Relaxed structures: P-3m1 La2O3(0001) on I-42d CuBS2(110)

7 cells of La2O3(0001) on 3 of CuBS2(110), with [1-100] along [1-10]; the film is strained by +3.5% and −1.6% in the plane and −1.1% along its normal. The learned potential PET-MAD placed the film on the substrate, for up to three pairs of terminations. DFT then relaxed up to 6 Å on each side of the interface, with the rest of the substrate held and the rest of the film rigid, and the same atoms of each slab alone.

The interface (33 B, 33 Cu, 42 La, 63 O and 66 S atoms), relaxed in r2SCAN+rVV10:
237
Lattice="4.3286 5.5453 0 -12.8204 5.5453 0 0 0 50.4" pbc="T T F"
S -11.05 6.143 6.937
S -5.333 6.143 6.937
S 0.383 6.143 6.937
S -7.014 3.591 7.562
S -1.297 3.591 7.562
S -8.401 9.137 7.562
Cu -3.304 2.559 7.725
Cu -10.408 8.105 7.725
Cu -4.691 8.105 7.725
B -12.401 5.457 7.867
B -6.685 5.457 7.867
B -0.969 5.457 7.867
S -0.821 0.784 8.963
Cu -10.167 5.575 8.964
Cu -4.451 5.575 8.964
Cu 1.266 5.575 8.964
S -7.925 6.33 8.963
S -2.209 6.33 8.963
B -0.667 2.723 9.16
B -7.771 8.269 9.16
B -2.055 8.269 9.16
S -4.555 3.326 9.384
S 1.162 3.326 9.384
S -5.942 8.872 9.384
S -7.405 3.298 10.736
S -1.689 3.298 10.736
S -8.793 8.843 10.736
B -3.548 2.778 10.933
B 2.168 2.778 10.933
Cu -7.101 5.52 10.936
Cu -1.385 5.52 10.936
B -4.936 8.323 10.933
Cu -8.489 11.065 10.936
S -10.733 6.385 11.087
S -5.016 6.385 11.087
S 0.7 6.385 11.087
S -4.326 3.612 12.495
S 1.391 3.612 12.495
S -5.713 9.158 12.495
Cu -6.41 2.773 12.681
Cu -0.694 2.773 12.681
B -9.962 5.545 12.681
B -4.246 5.545 12.681
B 1.47 5.545 12.681
Cu -7.798 8.318 12.681
S -1.002 0.547 12.867
S -8.107 6.092 12.867
S -2.39 6.092 12.867
S -10.965 6.092 14.254
S -5.248 6.092 14.254
S 0.468 6.092 14.254
B 0 0 14.44
Cu -3.552 2.773 14.44
Cu 2.164 2.773 14.44
B -7.104 5.545 14.44
B -1.388 5.545 14.44
Cu -4.94 8.318 14.44
S -7.184 3.612 14.626
S -1.468 3.612 14.626
S -8.572 9.158 14.626
S -0.774 0.84 16.013
S -7.878 6.385 16.013
S -2.161 6.385 16.013
B -6.41 2.773 16.199
B -0.694 2.773 16.199
Cu -9.962 5.545 16.199
Cu -4.246 5.545 16.199
Cu 1.47 5.545 16.199
B -7.798 8.318 16.199
S -4.554 3.319 16.385
S 1.162 3.319 16.385
S -5.942 8.865 16.385
S -7.413 3.319 17.772
S -1.696 3.319 17.772
S -8.8 8.865 17.772
Cu 0 0 17.957
B -3.552 2.773 17.957
B 2.164 2.773 17.957
Cu -7.104 5.545 17.957
Cu -1.388 5.545 17.957
B -4.94 8.318 17.957
S -10.736 6.385 18.143
S -5.019 6.385 18.143
S 0.697 6.385 18.143
S -4.326 3.612 19.53
S 1.391 3.612 19.53
S -5.713 9.158 19.53
Cu -6.41 2.773 19.716
Cu -0.694 2.773 19.716
B -9.962 5.545 19.716
B -4.246 5.545 19.716
B 1.47 5.545 19.716
Cu -7.798 8.318 19.716
S -1.002 0.547 19.902
S -8.107 6.092 19.902
S -2.39 6.092 19.902
S -10.965 6.079 21.306
S -5.262 6.096 21.288
S 0.474 6.097 21.295
Cu -3.515 2.78 21.449
Cu -4.917 8.323 21.447
Cu 2.14 2.765 21.526
B -7.125 5.538 21.492
B -1.378 5.542 21.477
B -8.495 11.063 21.459
S -7.174 3.6 21.662
S -1.444 3.619 21.654
S -8.583 9.128 21.659
S -0.776 0.849 22.997
S -7.896 6.344 23.083
S -2.117 6.37 23.076
B -6.367 2.761 23.22
B -0.613 2.794 23.205
B -7.801 8.268 23.246
Cu -10.014 5.589 23.336
Cu -4.239 5.647 23.262
Cu 1.445 5.597 23.31
S -4.543 3.396 23.377
S -5.938 8.871 23.39
S 1.182 3.35 23.501
B -3.37 2.419 24.422
B -4.771 7.893 24.439
Cu -8.2 10.927 24.631
S -1.685 3.17 24.775
S -3.098 8.726 24.812
S -8.739 8.8 24.835
Cu -1.496 5.44 25.082
Cu -7.312 5.493 25.144
B 2.033 2.706 25.226
S -5.086 6.319 25.197
S 0.598 6.431 25.21
S -10.731 6.34 25.355
O 1.684 3.283 26.412
O -7.921 6.068 26.948
O -1.58 5.397 27.086
O -5.003 3.712 27.258
La 0.355 1.265 27.827
La -2.814 3.567 27.832
La -9.426 4.517 27.804
La -2.142 7.558 27.76
La -8.786 8.226 27.82
La 0.859 5.138 27.893
La -5.8 5.842 28.002
O -4.464 7.866 28.043
O -1.887 1.367 28.079
O -7.446 10.178 28.054
O -10.159 6.7 29.048
O -0.28 3.45 29.108
O -7.175 4.257 29.305
O 2.749 4.299 29.283
O -0.229 6.991 29.327
O -3.643 5.31 29.402
O -7.049 7.622 29.419
La -7.65 9.839 30.73
La -2.181 1.176 30.758
La 1.583 2.856 30.799
La -5.159 3.618 30.815
La -1.496 5.236 30.808
La -8.181 6.021 30.837
La -4.546 7.565 30.753
O 0.105 0.948 31.213
O -5.365 9.703 31.285
O -2.851 3.313 31.398
O -2.312 7.374 31.438
O 0.775 5.004 31.498
O -5.887 5.779 31.491
O -9.001 8.149 31.549
O -2.149 1.216 33.241
O 1.538 2.8 33.241
O -5.193 3.593 33.241
O -1.507 5.177 33.241
O -8.238 5.969 33.241
O -4.551 7.554 33.241
O -7.596 9.93 33.241
La 0.131 0.998 33.881
La -2.913 3.374 33.881
La 0.773 4.959 33.881
La -5.958 5.751 33.881
La -2.271 7.335 33.881
La -9.002 8.127 33.881
La -5.316 9.712 33.881
O -0.697 3.072 35.355
O -7.428 3.864 35.355
O 2.99 4.657 35.355
O -3.741 5.449 35.355
O -10.472 6.241 35.355
O -0.054 7.033 35.355
O -6.786 7.825 35.355
La -2.161 1.198 36.825
La 1.526 2.783 36.825
La -5.205 3.575 36.825
La -1.519 5.16 36.825
La -8.25 5.952 36.825
La -4.563 7.536 36.825
La -7.608 9.913 36.825
O 0.116 0.977 37.469
O -2.929 3.354 37.469
O 0.758 4.938 37.469
O -5.973 5.73 37.469
O -2.287 7.315 37.469
O -9.018 8.107 37.469
O -5.331 9.691 37.469
O -2.17 1.188 39.233
O 1.516 2.772 39.233
O -5.215 3.564 39.233
O -1.528 5.149 39.233
O -8.259 5.941 39.233
O -4.573 7.525 39.233
O -7.617 9.902 39.233
La 0.105 0.966 39.892
La -2.939 3.343 39.892
La 0.747 4.927 39.892
La -5.984 5.72 39.892
La -2.297 7.304 39.892
La -9.029 8.096 39.892
La -5.342 9.681 39.892
O -0.739 3.016 41.369
O -7.471 3.808 41.369
O 2.947 4.6 41.369
O -3.784 5.392 41.369
O -10.515 6.185 41.369
O -0.097 6.977 41.369
O -6.829 7.769 41.369
La -2.287 1.046 42.902
La 1.4 2.63 42.902
La -5.331 3.423 42.902
La -1.645 5.007 42.902
La -8.376 5.799 42.902
La -4.689 7.384 42.902
La -7.734 9.76 42.902
O -0.007 0.825 43.502
O -3.051 3.202 43.502
O 0.635 4.786 43.502
O -6.096 5.578 43.502
O -2.409 7.163 43.502
O -9.141 7.955 43.502
O -5.454 9.539 43.502

The strained slab of P-3m1 La2O3(0001) alone (42 La and 63 O atoms), relaxed in r2SCAN+rVV10:
105
Lattice="4.3286 5.5453 0 -12.8204 5.5453 0 0 0 30.24" pbc="T T F"
O 1.616 2.929 6.981
O -8.143 6.083 6.981
O -5.072 3.703 7.06
O -1.439 5.329 7.061
O -2.031 1.353 7.282
O -4.457 7.708 7.283
O -7.482 10.086 7.324
La 0.263 1.188 7.731
La -2.821 3.54 7.699
La -9.503 4.349 7.731
La 0.83 5.031 7.7
La -5.912 5.831 7.7
La -2.143 7.473 7.699
La -8.955 8.198 7.688
O -0.536 3.273 9.131
O -7.285 4.081 9.131
O -10.294 6.484 9.112
O -3.722 5.409 9.234
O -0.112 7.053 9.234
O 2.894 4.559 9.277
O -6.872 7.719 9.277
La -2.183 1.179 10.662
La 1.554 2.839 10.68
La -5.183 3.598 10.675
La -1.514 5.196 10.675
La -8.215 6.002 10.68
La -4.589 7.519 10.662
La -7.643 9.88 10.653
O 0.107 0.967 11.232
O -5.351 9.689 11.231
O -2.902 3.337 11.3
O -2.322 7.345 11.3
O 0.75 4.977 11.36
O -5.945 5.741 11.36
O -9.007 8.133 11.379
O -2.173 1.195 13.103
O 1.513 2.78 13.103
O -5.218 3.572 13.103
O -1.531 5.156 13.103
O -8.262 5.948 13.103
O -4.576 7.533 13.103
O -7.62 9.909 13.103
La 0.107 0.977 13.744
La -2.938 3.353 13.744
La 0.749 4.938 13.744
La -5.982 5.73 13.744
La -2.296 7.314 13.744
La -9.027 8.107 13.744
La -5.34 9.691 13.744
O -0.721 3.051 15.218
O -7.452 3.843 15.218
O 2.966 4.636 15.218
O -3.765 5.428 15.218
O -10.497 6.22 15.218
O -0.079 7.012 15.218
O -6.81 7.804 15.218
La -2.185 1.178 16.688
La 1.501 2.762 16.688
La -5.23 3.554 16.688
La -1.543 5.139 16.688
La -8.274 5.931 16.688
La -4.588 7.515 16.688
La -7.632 9.892 16.688
O 0.091 0.956 17.331
O -2.953 3.333 17.331
O 0.733 4.917 17.331
O -5.998 5.71 17.331
O -2.311 7.294 17.331
O -9.042 8.086 17.331
O -5.356 9.67 17.331
O -2.195 1.167 19.096
O 1.492 2.751 19.096
O -5.239 3.543 19.096
O -1.553 5.128 19.096
O -8.284 5.92 19.096
O -4.597 7.504 19.096
O -7.642 9.881 19.096
La 0.081 0.946 19.754
La -2.964 3.322 19.754
La 0.723 4.907 19.754
La -6.008 5.699 19.754
La -2.322 7.283 19.754
La -9.053 8.075 19.754
La -5.366 9.66 19.754
O -0.764 2.995 21.231
O -7.495 3.787 21.231
O 2.923 4.579 21.231
O -3.808 5.372 21.231
O -10.539 6.164 21.231
O -0.122 6.956 21.231
O -6.853 7.748 21.231
La -2.311 1.025 22.764
La 1.376 2.61 22.764
La -5.356 3.402 22.764
La -1.669 4.986 22.764
La -8.4 5.778 22.764
La -4.714 7.363 22.764
La -7.758 9.739 22.764
O -0.031 0.804 23.365
O -3.076 3.181 23.365
O 0.611 4.765 23.365
O -6.12 5.558 23.365
O -2.434 7.142 23.365
O -9.165 7.934 23.365
O -5.478 9.518 23.365
